Relaxed crystal structures

MoO3·H2O (P-1), relaxed in r2SCAN+rVV10:
{"group": "P-1", "cell": {"a": 3.682, "b": 6.419, "c": 7.452, "alpha": 63.09, "beta": 79.69, "gamma": 75.7}, "sites": [["Mo", "2i", 0.2461, 0.333, 0.2101], ["O", "2i", 0.0963, 0.7109, 0.1903], ["O", "2i", 0.1822, 0.2352, 0.465], ["O", "2i", 0.266, 0.5708, 0.869], ["O", "2i", 0.378, 0.0805, 0.1749], ["H", "2i", 0.0251, 0.2662, 0.6901], ["H", "2i", 0.2679, 0.8225, 0.1286]]}

MoO3 (P21/c), relaxed in r2SCAN+rVV10:
{"group": "P2_1/n", "cell": {"a": 7.309, "b": 7.359, "c": 7.598, "beta": 91.9}, "sites": [["Mo", "4e", 0.2702, 0.0183, 0.2928], ["Mo", "4e", 0.2288, 0.0289, 0.7873], ["O", "4e", 0.0015, 0.0448, 0.1998], ["O", "4e", 0.9954, 0.4553, 0.2026], ["O", "4e", 0.2877, 0.2576, 0.3032], ["O", "4e", 0.1946, 0.2564, 0.7184], ["O", "4e", 0.2973, 0.0539, 0.0063], ["O", "4e", 0.2957, 0.463, 0.9966]]}

MoO3 (Pmc21), relaxed in r2SCAN+rVV10:
{"group": "Pmc2_1", "cell": {"a": 3.664, "b": 5.44, "c": 5.473}, "sites": [["Mo", "2a", 0, 0.2411, 0.06], ["O", "2a", 0, 0.4417, 0.3042], ["O", "2a", 0, 0.9585, 0.2063], ["O", "2b", 0.5, 0.258, 0.9794]]}

MoO3·H2O (Cmc21), relaxed in r2SCAN+rVV10:
{"group": "Cmc2_1", "cell": {"a": 3.68, "b": 14.841, "c": 5.623}, "sites": [["Mo", "4a", 0, 0.0863, 0.06], ["O", "4a", 0, 0.9835, 0.2072], ["O", "4a", 0, 0.161, 0.2941], ["O", "4a", 0, 0.2076, 0.8166], ["O", "4a", 0, 0.5952, 0.9806], ["H", "8b", 0.2086, 0.2484, 0.8246]]}

MoO3·H2O (Cmc21), relaxed in r2SCAN+rVV10:
{"group": "Cmc2_1", "cell": {"a": 3.692, "b": 14.552, "c": 5.599}, "sites": [["Mo", "4a", 0, 0.0941, 0.06], ["O", "4a", 0, 0.9781, 0.3138], ["O", "4a", 0, 0.1631, 0.4193], ["O", "4a", 0, 0.2027, 0.9338], ["O", "4a", 0, 0.5898, 0.1375], ["H", "8b", 0.2931, 0.2953, 0.9375]]}

MoO3·H2O (Cc), relaxed in r2SCAN+rVV10:
{"group": "Cc", "cell": {"a": 3.81, "b": 14.225, "c": 5.544, "beta": 90.95}, "sites": [["Mo", "4a", 0.027, 0.0938, 0.06], ["O", "4a", -0.0178, 0.9805, 0.3096], ["O", "4a", -0.0133, 0.1642, 0.416], ["O", "4a", -0.0213, 0.2053, 0.9349], ["O", "4a", -0.0142, 0.5918, 0.1217], ["H", "4a", 0.2743, 0.2972, 0.9304], ["H", "4a", 0.678, 0.2894, 0.9355]]}

MoO3·H2O (P21/c), relaxed in r2SCAN+rVV10:
{"group": "P2_1/c", "cell": {"a": 5.298, "b": 4.932, "c": 10.587, "beta": 87.95}, "sites": [["Mo", "4e", 0.2433, -0.0011, 0.2159], ["O", "4e", 0.2227, 0.0982, 0.4258], ["O", "4e", 0.2939, 0.8517, 0.0702], ["O", "4e", 0.4576, 0.2759, 0.2115], ["O", "4e", 0.951, 0.1822, 0.2041], ["H", "4e", 0.3637, 0.2127, 0.4489], ["H", "4e", 0.2261, 0.9356, 0.4794]]}

MoO3·H2O (Cmc21), no spin, relaxed in r2SCAN+rVV10:
{"group": "Cmc2_1", "cell": {"a": 3.68, "b": 14.841, "c": 5.623}, "sites": [["Mo", "4a", 0, 0.0863, 0], ["O", "4a", 0, 0.0165, 0.3529], ["O", "4a", 0, 0.161, 0.7658], ["O", "4a", 0, 0.2076, 0.2433], ["O", "4a", 0, 0.4048, 0.5794], ["H", "8b", 0.2086, 0.2484, 0.2353]]}

Mo2O6·H2O (Cmc21), relaxed in r2SCAN+rVV10:
{"group": "Cmc2_1", "cell": {"a": 3.67, "b": 25.746, "c": 5.528}, "sites": [["Mo", "4a", 0, 0.0545, 0.5587], ["Mo", "4a", 0, 0.1554, 0.06], ["O", "4a", 0, 0.012, 0.8002], ["O", "4a", 0, 0.1141, 0.7044], ["O", "4a", 0, 0.5511, 0.4796], ["O", "4a", 0, 0.0956, 0.204], ["O", "4a", 0, 0.1973, 0.3028], ["O", "4a", 0, 0.2267, 0.8209], ["O", "4a", 0, 0.6613, 0.9776], ["H", "8b", 0.2091, 0.2502, 0.8321]]}

MoO3·H2O (P21), no spin, relaxed in r2SCAN+rVV10:
{"group": "P2_1", "cell": {"a": 3.844, "b": 5.521, "c": 7.329, "beta": 105.45}, "sites": [["Mo", "2a", 0.0378, 0.06, 0.1875], ["O", "2a", 0.9907, 0.3084, 0.9624], ["O", "2a", 0.1634, 0.415, 0.3295], ["O", "2a", 0.2038, 0.9348, 0.412], ["O", "2a", 0.5851, 0.1178, 0.1844], ["H", "2a", 0.5905, 0.9238, 0.5852], ["H", "2a", -0.0087, 0.9402, 0.5842]]}

Mo3O9·H2O (Cm), relaxed in r2SCAN+rVV10:
{"group": "Cm", "cell": {"a": 7.436, "b": 12.448, "c": 5.319, "beta": 133.78}, "sites": [["Mo", "4b", 0.237, 0.2314, 0.946], ["Mo", "2a", 0.0009, 0, 0.0931], ["O", "4b", 0.1919, 0.1052, 0.0568], ["O", "4b", 0.7963, 0.1112, -0.0317], ["O", "4b", -0.0028, 0.2955, 0.0048], ["O", "4b", 0.4902, 0.2662, 0.4962], ["O", "2a", 0.2043, 0, 0.5293], ["O", "2a", 0.7581, 0, 0.4762], ["H", "4b", 0.6735, 0.0623, 0.3265]]}

Mo3O9·H2O (P1), relaxed in r2SCAN:
{"group": "P1", "cell": {"a": 7.282, "b": 7.262, "c": 5.368, "alpha": 110.74, "beta": 110.45, "gamma": 118.79}, "sites": [["Mo", "1a", 0.0056, 0.4684, 0.946], ["Mo", "1a", 0.4874, 0.0136, 0.9563], ["Mo", "1a", 0.0238, 0.0171, 0.1096], ["O", "1a", 0.0889, 0.2941, 0.0442], ["O", "1a", 0.2902, 0.0719, 0.021], ["O", "1a", 0.7235, 0.9381, 1.0385], ["O", "1a", 0.9277, 0.702, 0.9997], ["O", "1a", 0.7452, 0.3274, 0.0727], ["O", "1a", 0.2659, 0.6785, 0.949], ["O", "1a", 0.2885, 0.7912, 0.5125], ["O", "1a", 0.7285, 0.2105, 0.5101], ["O", "1a", 0.2553, 0.2342, 0.5405], ["O", "1a", 0.7403, 0.7431, 0.4934], ["H", "1a", 0.684, 0.7977, 0.3676], ["H", "1a", 0.7449, 0.6193, 0.3541]]}

Mo2O6·H2O (P21), relaxed in r2SCAN+rVV10:
{"group": "P2_1", "cell": {"a": 9.525, "b": 3.675, "c": 7.013, "beta": 102.97}, "sites": [["Mo", "2a", 0.9202, 0.25, 0.1593], ["Mo", "2a", 0.5165, 0.2339, 0.8021], ["O", "2a", 0.7492, 0.2405, 1.0117], ["O", "2a", 0.8909, 0.2547, 0.3868], ["O", "2a", 0.9722, 0.7482, 0.1146], ["O", "2a", 0.1581, 0.2427, 0.2989], ["O", "2a", 0.3423, 0.2348, 0.6807], ["O", "2a", 0.6109, 0.2192, 0.6232], ["O", "2a", 0.5344, 0.7336, 0.897], ["H", "2a", 0.1849, 0.1156, 0.4236], ["H", "2a", 0.2186, 0.4601, 0.3173]]}

Mo2O6·H2O (P-1), relaxed in r2SCAN+rVV10:
{"group": "P-1", "cell": {"a": 5.275, "b": 4.982, "c": 9.357, "alpha": 76.39, "beta": 89.99, "gamma": 89.34}, "sites": [["Mo", "2i", 0.2633, 0.8865, 0.2523], ["Mo", "2i", 0.7787, 0.3487, 0.3305], ["O", "2i", 0.3004, 0.824, 0.0808], ["O", "2i", 0.7589, 0.1395, 0.506], ["O", "2i", 0.7803, 0.5545, 0.0847], ["O", "2i", 0.4756, 0.1614, 0.2492], ["O", "2i", 0.5612, 0.6207, 0.3357], ["O", "2i", 0.9655, 0.0727, 0.2395], ["O", "2i", 0.0689, 0.5272, 0.3348], ["H", "2i", 0.6386, 0.6831, 0.0566], ["H", "2i", 0.7745, 0.4214, 0.0225]]}

Mo2O6·H2O (Cc), relaxed in r2SCAN:
{"group": "Cc", "cell": {"a": 10.276, "b": 10.329, "c": 7.222, "beta": 134.54}, "sites": [["Mo", "4a", 0, 0.0336, 0], ["Mo", "4a", 0.2219, 0.2577, 0.5274], ["O", "4a", 0.0001, 0.0558, 0.7568], ["O", "4a", 0.008, 0.361, 0.7821], ["O", "4a", 0.1783, 0.1253, 0.6303], ["O", "4a", 0.1816, 0.1318, 0.2583], ["O", "4a", 0.3143, 0.3782, 0.7649], ["O", "4a", 0.3164, 0.3699, 0.3931], ["O", "4a", 0.4957, 0.1902, 0.7666], ["H", "4a", 0.1297, 0.3269, 0.917], ["H", "4a", 0.488, 0.0912, 0.3748]]}

Mo2O6·H2O (R3), relaxed in r2SCAN:
{"group": "R3", "cell": {"a": 7.357, "c": 28.537}, "sites": [["Mo", "9b", 0.0001, 0.4621, 0], ["Mo", "9b", 0.132, 0.7974, 0.4714], ["O", "9b", 0.0184, 0.5027, 0.9219], ["O", "9b", 0.0908, 0.5405, 0.4622], ["O", "9b", 0.0907, 0.5503, 0.3227], ["O", "9b", 0.1603, 0.8234, 0.5314], ["O", "9b", 0.1619, 0.3389, 0.3932], ["O", "9b", 0.2056, 0.7827, 0.9921], ["O", "9b", 0.2088, 0.4254, 0.1292], ["H", "9b", 0.078, 0.7123, 0.2405], ["H", "9b", 0.0811, 0.3734, 0.2364]]}

Mo2O6·H2O (R3), relaxed in r2SCAN+rVV10:
{"group": "R3", "cell": {"a": 7.341, "c": 28.125}, "sites": [["Mo", "9b", 0.0008, 0.4618, 0], ["Mo", "9b", 0.1319, 0.7962, 0.4725], ["O", "9b", 0.0202, 0.5038, 0.9215], ["O", "9b", 0.0895, 0.539, 0.4624], ["O", "9b", 0.0907, 0.5507, 0.3229], ["O", "9b", 0.1605, 0.3354, 0.3942], ["O", "9b", 0.1649, 0.8201, 0.5335], ["O", "9b", 0.2041, 0.7824, 0.9919], ["O", "9b", 0.2082, 0.4251, 0.1314], ["H", "9b", 0.0773, 0.7114, 0.2402], ["H", "9b", 0.0792, 0.3718, 0.2359]]}
